Relaxed crystal structures

IrTeBr (P21/m), relaxed in r2SCAN+D4:
{"group": "P2_1/m", "cell": {"a": 6.839, "b": 3.802, "c": 5.88, "beta": 88.71}, "sites": [["Ir", "2e", 0.2459, 0.25, -0.0032], ["Te", "2e", 0.9181, 0.25, 0.2253], ["Br", "2e", 0.5794, 0.25, 0.7616]]}

IrSeBr (P21/m), relaxed in r2SCAN+D4:
{"group": "P2_1/m", "cell": {"a": 6.584, "b": 3.627, "c": 5.767, "beta": 87.95}, "sites": [["Ir", "2e", 0.2377, 0.25, -0.0075], ["Se", "2e", 0.9185, 0.25, 0.2172], ["Br", "2e", 0.5846, 0.25, 0.7552]]}

BiIrBr (P-3m1), relaxed in r2SCAN+D4:
{"group": "P-3m1", "cell": {"a": 4.002, "c": 11.493}, "sites": [["Bi", "2c", 0, 0, 0.1314], ["Ir", "2d", "1/3", "2/3", 0.24], ["Br", "2d", "2/3", "1/3", 0.3663]]}

IrAsBr (P-3m1), relaxed in r2SCAN+D4:
{"group": "P-3m1", "cell": {"a": 3.693, "c": 11.052}, "sites": [["As", "2c", 0, 0, 0.11], ["Ir", "2d", "1/3", "2/3", 0.2062], ["Br", "2d", "2/3", "1/3", 0.354]]}

IrTeBr (P-3m1), relaxed in r2SCAN+D4:
{"group": "P-3m1", "cell": {"a": 3.809, "c": 12.122}, "sites": [["Ir", "2c", 0, 0, 0.2434], ["Te", "2d", "2/3", "1/3", 0.133], ["Br", "2d", "1/3", "2/3", 0.3692]]}

IrTeBr (P3m1), relaxed in r2SCAN+D4:
{"group": "P3m1", "cell": {"a": 3.797, "c": 6.221}, "sites": [["Ir", "1a", 0, 0, 0], ["Te", "1c", "2/3", "1/3", 0.7826], ["Br", "1b", "1/3", "2/3", 0.2471]]}
